Relaxed surfaces of MgN4Ti4Ge (P63/mmc)

Miller indices refer to the conventional cell with roughly a = 3.0 Å, c = 27.2 Å. A slab's termination, or an adsorbate's site, needn't be the most stable one. Unless it was free, the lattice is the bulk crystal's, which may come from another functional.

A (10-13) slab (10 Ge, 10 Mg, 40 N and 40 Ti atoms), relaxed in r2SCAN with the first 67 atoms held:
100
Lattice="3.0007 0 0 1.5003 28.8949 0 0 0 31.515" pbc="T T F"
Ti 1.5 8.43 11.75
N 1.5 14.873 11.756
Ti 1.5 28.018 11.841
Mg 3.001 25.389 12.004
Ti 1.5 22.76 12.167
N 3.001 7.011 12.252
Ti 3.001 13.454 12.258
Ti 3.001 20.219 12.355
Ti 1.5 5.655 12.772
N 1.5 12.12 12.784
N 1.5 0.075 13.007
Ge 3.001 3.426 13.047
N 1.5 26.451 13.201
Mg 3.001 10.591 13.255
N 3.001 23.627 13.309
Ge 3.001 17.757 13.464
N 1.5 21.108 13.503
N 1.5 9.063 13.726
Ti 1.5 15.528 13.739
Ti 3.001 0.963 14.156
Ti 3.001 7.728 14.252
N 3.001 14.172 14.258
Ti 3.001 27.317 14.343
Mg 1.5 24.688 14.506
Ti 3.001 22.059 14.669
N 1.5 6.31 14.754
Ti 1.5 12.753 14.76
Ti 1.5 19.518 14.857
Ti 3.001 4.954 15.274
N 3.001 11.419 15.286
Ge 1.5 2.725 15.549
N 1.5 28.269 15.51
N 3.001 25.749 15.703
Mg 1.5 9.89 15.757
N 1.5 22.926 15.812
Ge 1.5 17.055 15.966
N 3.001 20.407 16.005
N 3.001 8.361 16.229
Ti 3.001 14.827 16.241
Ti 1.5 0.262 16.658
Ti 1.5 7.027 16.754
N 1.5 13.471 16.761
Ti 1.5 26.616 16.846
Mg 3.001 23.987 17.009
Ti 1.5 21.358 17.172
N 3.001 5.609 17.257
Ti 3.001 12.052 17.263
Ti 3.001 18.817 17.359
Ti 1.5 4.253 17.776
N 1.5 10.718 17.789
N 3.001 27.567 18.012
Ge 3.001 2.024 18.051
N 1.5 25.048 18.206
Mg 3.001 9.189 18.26
N 3.001 22.225 18.314
Ge 3.001 16.354 18.468
N 1.5 19.705 18.508
N 1.5 7.66 18.731
Ti 1.5 14.125 18.743
Ti 1.5 28.456 19.16
Ti 3.001 6.326 19.257
N 3.001 12.769 19.263
Ti 3.001 25.915 19.348
Mg 1.5 23.286 19.511
Ti 3.001 20.657 19.674
N 1.5 4.907 19.759
Ti 1.5 11.351 19.765
Ti 3.001 21.559 7.527
Ge 3.001 19.098 8.002
N 1.5 22.476 8.458
Ti 1.5 16.902 8.905
N 3.001 15.576 9.202
Mg 1.5 26.256 9.64
Ti 3.001 23.326 9.697
Ti 1.5 14.198 9.885
Ti 1.5 20.842 9.86
N 3.001 12.833 10.258
Mg 1.5 11.252 10.747
N 1.5 24.362 10.749
N 3.001 27.264 10.712
Ge 1.5 18.487 10.91
N 3.001 21.786 10.991
N 3.001 9.671 11.187
Ti 3.001 16.239 11.271
Ti 3.001 3.542 20.246
N 3.001 10.109 20.327
N 1.5 26.911 20.525
Ge 1.5 1.3 20.6
N 1.5 21.323 20.572
N 3.001 24.467 20.73
Mg 1.5 8.53 20.768
N 3.001 6.945 21.258
Ti 1.5 5.582 21.63
Ti 1.5 25.352 21.739
Ti 3.001 27.864 21.665
N 3.001 4.199 22.313
Ti 1.5 2.876 22.614
N 3.001 26.194 23.067
Ge 3.001 0.675 23.538
Ti 1.5 27.105 23.975

A (10-18) slab (10 Ge, 10 Mg, 40 N and 40 Ti atoms), relaxed in r2SCAN:
100
Lattice="3.0007 0 0 0 34.7323 0 0 0 24.6172" pbc="T T F"
Ge 1.5 31.564 7.265
Ti 1.5 19.425 7.571
N 0 24.302 7.559
Ti 1.5 28.799 7.68
N 1.5 0.407 7.96
N 1.5 3.301 8.035
Ti 0 33.758 8.003
Mg 0 4.93 8.148
N 1.5 17.644 8.076
Ti 0 1.991 8.169
Mg 0 22.378 8.186
N 1.5 6.539 8.264
N 1.5 9.479 8.281
Ti 0 7.949 8.42
N 1.5 27.014 8.361
Ti 0 10.824 8.495
Ge 1.5 13.188 8.55
N 0 20.214 8.493
Ti 1.5 24.822 8.527
Ti 1.5 15.793 8.76
Ti 0 18.074 9.532
Ge 0 29.973 9.502
N 1.5 22.853 9.564
Ti 0 27.245 9.625
Ti 1.5 32.14 10.05
N 0 33.585 10.036
Ti 1.5 0.303 10.14
N 0 1.8 10.092
N 0 16.11 10.116
Mg 1.5 20.76 10.247
Mg 1.5 3.39 10.265
N 0 4.953 10.349
N 0 25.338 10.304
Ti 1.5 6.351 10.36
N 0 7.879 10.401
Ti 1.5 9.339 10.441
Ti 0 14.177 10.839
N 1.5 18.613 10.837
Ti 0 23.314 10.94
Ge 0 11.571 10.956
Ti 1.5 16.624 11.57
Ge 1.5 28.39 11.606
N 0 21.314 11.654
Ti 1.5 25.706 11.692
N 1.5 32.027 12.132
N 1.5 0.241 12.185
N 1.5 14.602 12.229
Ti 0 30.594 12.152
Ti 0 33.514 12.163
Mg 0 1.812 12.309
Mg 0 19.178 12.309
N 1.5 3.383 12.433
N 1.5 23.754 12.388
Ti 0 4.842 12.454
N 1.5 6.329 12.485
Ti 0 7.762 12.465
Ti 1.5 12.65 12.925
Ge 1.5 9.966 13.011
N 0 17.042 12.963
Ti 1.5 21.732 13.047
Ti 0 15.041 13.677
Ge 0 26.785 13.662
N 1.5 19.743 13.78
Ti 0 24.179 13.778
Ti 1.5 29.017 14.177
N 0 30.477 14.216
N 0 13.017 14.313
Ti 1.5 32.005 14.258
N 0 33.402 14.268
Mg 1.5 0.234 14.352
Mg 1.5 17.596 14.37
N 0 1.823 14.525
Ti 1.5 3.32 14.477
N 0 22.246 14.501
N 0 4.771 14.582
Ti 1.5 6.215 14.567
Ti 0 11.111 14.992
Ge 0 8.383 15.115
N 1.5 15.503 15.053
Ti 0 20.282 15.085
Ti 1.5 22.563 15.857
Ti 1.5 13.533 16.09
N 0 18.141 16.125
Ge 1.5 25.168 16.067
Ti 0 27.532 16.122
Ti 0 30.407 16.197
N 1.5 11.342 16.257
N 1.5 28.876 16.336
Ti 0 1.632 16.448
Mg 0 15.978 16.431
N 1.5 31.817 16.353
N 1.5 20.711 16.541
Mg 0 33.426 16.47
N 1.5 0.322 16.582
Ti 0 4.598 16.614
N 1.5 3.216 16.657
Ti 1.5 9.557 16.937
Ti 1.5 18.931 17.046
N 0 14.054 17.058
Ge 1.5 6.791 17.352

A (10-16) slab (10 Ge, 10 Mg, 40 N and 40 Ti atoms), relaxed in r2SCAN:
100
Lattice="3.0007 0 0 0 31.8943 0 0 0 25.5203" pbc="T T F"
N 0 26.07 7.339
Ti 0 19.046 7.407
Ge 0 16.492 7.718
N 1.5 28.769 7.801
N 0 12.864 7.876
Ti 1.5 14.208 7.895
Ti 1.5 21.393 7.915
N 0 9.969 8.203
Ti 1.5 11.375 8.198
Ti 1.5 26.77 8.179
N 0 6.749 8.338
Mg 1.5 8.366 8.265
Mg 0 24.3 8.265
Ge 0 0.254 8.369
N 0 3.872 8.605
Ti 1.5 5.462 8.62
N 1.5 19.556 8.708
Ti 0 29.372 8.698
Ti 1.5 2.5 8.82
N 0 22.223 8.898
N 1.5 24.97 9.562
Ti 1.5 17.792 9.71
N 0 27.605 9.921
Ti 0 13.005 10.051
Ti 0 20.257 10.109
N 1.5 11.558 10.177
Ti 0 10.036 10.311
Ge 1.5 15.24 10.262
Mg 0 7.095 10.543
N 1.5 8.653 10.454
Mg 1.5 22.973 10.475
N 1.5 5.506 10.554
Ge 1.5 30.846 10.653
N 1.5 2.587 10.849
Ti 0 4.033 10.775
Ti 0 25.613 10.822
N 0 18.409 11.034
Ti 0 1.163 11.051
Ti 1.5 28.121 11.164
N 1.5 20.943 11.369
N 0 23.747 11.831
Ti 0 16.595 12.04
Ti 1.5 11.704 12.238
N 1.5 26.281 12.153
N 0 10.274 12.407
Ti 1.5 19.105 12.397
Ti 1.5 8.789 12.556
Ge 0 13.927 12.589
N 0 7.348 12.7
N 0 4.22 12.821
Mg 1.5 5.784 12.76
Mg 0 21.731 12.76
Ge 0 29.536 12.931
Ti 1.5 2.779 12.965
N 0 1.294 13.113
Ti 1.5 24.358 13.123
Ti 1.5 31.759 13.282
N 1.5 17.181 13.367
Ti 0 26.868 13.481
N 0 19.716 13.689
N 1.5 22.519 14.152
Ti 1.5 15.341 14.356
Ti 0 10.405 14.469
N 0 25.054 14.486
Ti 0 7.535 14.745
N 1.5 8.982 14.671
Ti 0 17.85 14.698
Ge 1.5 12.617 14.868
Mg 0 4.473 14.977
N 1.5 6.062 14.966
Mg 1.5 20.49 15.045
N 1.5 2.915 15.066
Ti 0 1.532 15.21
N 1.5 0.011 15.344
Ge 1.5 28.223 15.259
Ti 0 23.205 15.412
Ti 0 30.457 15.47
N 0 15.857 15.599
Ti 1.5 25.671 15.81
N 1.5 18.492 15.958
N 0 21.239 16.622
Ti 1.5 9.068 16.7
Ti 0 14.09 16.822
N 1.5 23.907 16.812
Ti 1.5 6.106 16.9
N 0 7.696 16.916
N 0 4.819 17.183
Ge 0 11.314 17.151
Ti 1.5 0.193 17.322
N 0 1.599 17.317
Mg 1.5 3.202 17.256
Ti 1.5 16.693 17.342
Mg 0 19.162 17.255
Ti 1.5 22.069 17.605
Ti 1.5 29.254 17.626
N 0 30.598 17.645
N 1.5 14.693 17.719
Ge 0 26.971 17.802
Ti 0 24.416 18.113
N 0 17.392 18.181

A (10-17) slab (10 Ge, 10 Mg, 40 N and 40 Ti atoms), relaxed in r2SCAN with the first 40 atoms held:
100
Lattice="3.0007 0 0 1.5003 33.2421 0 0 0 25.4294" pbc="T T F"
N 1.5 27.822 10.7
Mg 3.001 23.288 10.84
N 1.5 18.754 10.98
Ti 1.5 25.844 11.476
N 3.001 21.214 11.554
Ti 3.001 11.94 11.7
Ge 3.001 31.006 11.746
Ti 3.001 8.986 11.839
N 1.5 10.49 11.787
Ti 1.5 16.83 11.793
N 1.5 4.356 11.917
Mg 3.001 5.956 11.928
N 1.5 7.556 11.939
Ti 3.001 2.926 12.016
N 1.5 1.422 12.068
Ge 1.5 14.148 12.109
Ti 3.001 28.324 12.063
Ti 1.5 33.214 12.155
N 1.5 23.94 12.301
Ti 3.001 19.31 12.379
N 3.001 26.4 12.875
Mg 1.5 21.866 13.015
N 3.001 17.332 13.156
N 1.5 19.792 13.729
Ti 3.001 24.422 13.651
Ti 1.5 10.518 13.875
Ge 1.5 29.584 13.921
Ti 1.5 7.564 14.014
N 3.001 9.068 13.962
Ti 3.001 15.408 13.968
N 3.001 2.934 14.092
Mg 1.5 4.534 14.103
N 3.001 6.133 14.114
N 0 0 14.243
Ti 1.5 1.504 14.191
Ti 1.5 26.902 14.238
Ge 3.001 12.726 14.284
Ti 3.001 31.792 14.33
N 3.001 22.518 14.476
Ti 1.5 17.888 14.554
Ge 1.5 0.629 7.241
N 1.5 13.339 7.396
Ti 1.5 19.637 7.432
Ti 3.001 14.687 7.503
Ge 1.5 17.033 7.527
N 1.5 7.151 7.571
Mg 3.001 8.788 7.57
N 1.5 10.41 7.574
Ti 3.001 11.822 7.638
N 1.5 4.253 7.693
Ti 3.001 2.873 7.83
Ti 3.001 5.848 7.793
Ti 3.001 31.121 7.838
N 1.5 26.668 8.023
Ti 3.001 21.952 8.124
N 3.001 29.393 8.648
N 3.001 20.055 8.76
Mg 1.5 24.796 8.762
Ti 3.001 27.231 8.967
N 1.5 22.67 9.201
Ge 1.5 32.438 9.55
N 3.001 11.899 9.623
Ti 1.5 13.355 9.57
Ti 3.001 18.218 9.612
N 3.001 5.788 9.725
Ti 1.5 10.374 9.682
Mg 1.5 7.392 9.777
N 3.001 8.968 9.756
N 3.001 2.839 9.873
Ti 1.5 4.292 9.867
Ge 3.001 15.61 9.908
Ti 1.5 29.699 9.893
Ti 1.5 1.4 9.981
N 3.001 25.333 10.117
Ti 1.5 20.656 10.213
Mg 3.001 20.448 15.144
N 1.5 25.042 15.072
N 1.5 15.827 15.262
Ti 1.5 23.125 15.771
N 3.001 18.417 15.878
Ti 3.001 9.03 16.004
Ti 3.001 6.063 16.078
Ti 3.001 0.072 16.238
N 1.5 7.632 16.156
N 1.5 1.489 16.289
Mg 3.001 3.112 16.281
N 1.5 4.749 16.286
Ti 1.5 13.98 16.352
Ti 3.001 25.443 16.409
Ge 3.001 28.072 16.423
Ti 1.5 30.439 16.363
N 3.001 31.794 16.485
Ge 1.5 11.223 16.585
N 1.5 21.063 16.894
Ti 3.001 16.51 17.089
N 3.001 23.64 17.194
N 3.001 14.502 17.299
Mg 1.5 18.959 17.251
Ti 3.001 21.893 17.788
N 1.5 17.12 17.997
